Relaxed crystal structures

Ta7V2O9 (P4/mmm), relaxed in PBE:
{"group": "P4/mmm", "cell": {"a": 4.194, "c": 12.476}, "sites": [["Ta", "1c", 0.5, 0.5, 0], ["Ta", "4i", 0, 0.5, 0.1721], ["Ta", "2e", 0, 0.5, 0.5], ["V", "2h", 0.5, 0.5, 0.3364], ["O", "2f", 0, 0.5, 0], ["O", "2g", 0, 0, 0.1692], ["O", "4i", 0, 0.5, 0.3348], ["O", "1b", 0, 0, 0.5]]}

Ta4VO4 (Cmmm), relaxed in PBE:
{"group": "Cmmm", "cell": {"a": 4.227, "b": 12.404, "c": 4.261}, "sites": [["V", "2a", 0, 0, 0], ["O", "2b", 0.5, 0, 0], ["O", "2d", 0, 0, 0.5], ["Ta", "4i", 0, 0.3329, 0], ["Ta", "4j", 0, 0.162, 0.5], ["O", "4j", 0, 0.3499, 0.5]]}

Ta10V2O7 (Cmmm), relaxed in PBE:
{"group": "Cmmm", "cell": {"a": 4.311, "b": 27.361, "c": 4.321}, "sites": [["O", "2a", 0, 0, 0], ["Ta", "2b", 0.5, 0, 0], ["Ta", "2d", 0, 0, 0.5], ["Ta", "4j", 0, 0.4227, 0.5], ["O", "4i", 0, 0.4241, 0], ["O", "4j", 0, 0.0759, 0.5], ["O", "4i", 0, 0.1464, 0], ["Ta", "4i", 0, 0.3447, 0], ["Ta", "4j", 0, 0.155, 0.5], ["V", "4i", 0, 0.2249, 0], ["Ta", "4j", 0, 0.2812, 0.5]]}

Ta12O7 (Cmmm), no spin, relaxed in PBE:
{"group": "Cmmm", "cell": {"a": 4.255, "b": 29.585, "c": 4.246}, "sites": [["O", "2a", 0, 0, 0], ["Ta", "2b", 0.5, 0, 0], ["Ta", "2d", 0, 0, 0.5], ["Ta", "4j", 0, 0.428, 0.5], ["O", "4i", 0, 0.4292, 0], ["O", "4j", 0, 0.0707, 0.5], ["O", "4i", 0, 0.1375, 0], ["Ta", "4i", 0, 0.3561, 0], ["Ta", "4j", 0, 0.1437, 0.5], ["Ta", "4i", 0, 0.2159, 0], ["Ta", "4j", 0, 0.288, 0.5]]}

Ta8V2W2O7 (Cmmm), relaxed in PBE:
{"group": "Cmmm", "cell": {"a": 4.297, "b": 27.103, "c": 4.297}, "sites": [["O", "2a", 0, 0, 0], ["Ta", "2b", 0.5, 0, 0], ["Ta", "2d", 0, 0, 0.5], ["Ta", "4j", 0, 0.4223, 0.5], ["O", "4i", 0, 0.4232, 0], ["O", "4j", 0, 0.0769, 0.5], ["O", "4i", 0, 0.1473, 0], ["Ta", "4i", 0, 0.3431, 0], ["Ta", "4j", 0, 0.1572, 0.5], ["V", "4i", 0, 0.2253, 0], ["W", "4j", 0, 0.2797, 0.5]]}

Os2Ta8V2O7 (Cmmm), relaxed in PBE:
{"group": "Cmmm", "cell": {"a": 4.256, "b": 27.321, "c": 4.241}, "sites": [["O", "2a", 0, 0, 0], ["Ta", "2b", 0.5, 0, 0], ["Ta", "2d", 0, 0, 0.5], ["Ta", "4j", 0, 0.4231, 0.5], ["O", "4i", 0, 0.4231, 0], ["O", "4j", 0, 0.0769, 0.5], ["O", "4i", 0, 0.1494, 0], ["Ta", "4i", 0, 0.3437, 0], ["Ta", "4j", 0, 0.1558, 0.5], ["V", "4i", 0, 0.2258, 0], ["Os", "4j", 0, 0.2769, 0.5]]}

OsTa4VO3 (Amm2), relaxed in PBE:
{"group": "Amm2", "cell": {"a": 4.232, "b": 4.232, "c": 27.26}, "sites": [["O", "2a", 0, 0, 0.0074], ["Ta", "2b", 0.5, 0, -0.0009], ["Ta", "2a", 0, 0, 0.4987], ["Ta", "2b", 0.5, 0, 0.5777], ["O", "2b", 0.5, 0, 0.0785], ["O", "2a", 0, 0, 0.5783], ["O", "2a", 0, 0, 0.1553], ["Ta", "2b", 0.5, 0, 0.1555], ["Ta", "2a", 0, 0, 0.6554], ["Ta", "2b", 0.5, 0, 0.7345], ["O", "2b", 0.5, 0, 0.2323], ["O", "2a", 0, 0, 0.7323], ["Ta", "2b", 0.5, 0, 0.3108], ["Ta", "2a", 0, 0, 0.8103], ["Os", "2a", 0, 0, 0.3775], ["Os", "2b", 0.5, 0, 0.8813], ["V", "2a", 0, 0, 0.9312], ["V", "2b", 0.5, 0, 0.4329]]}
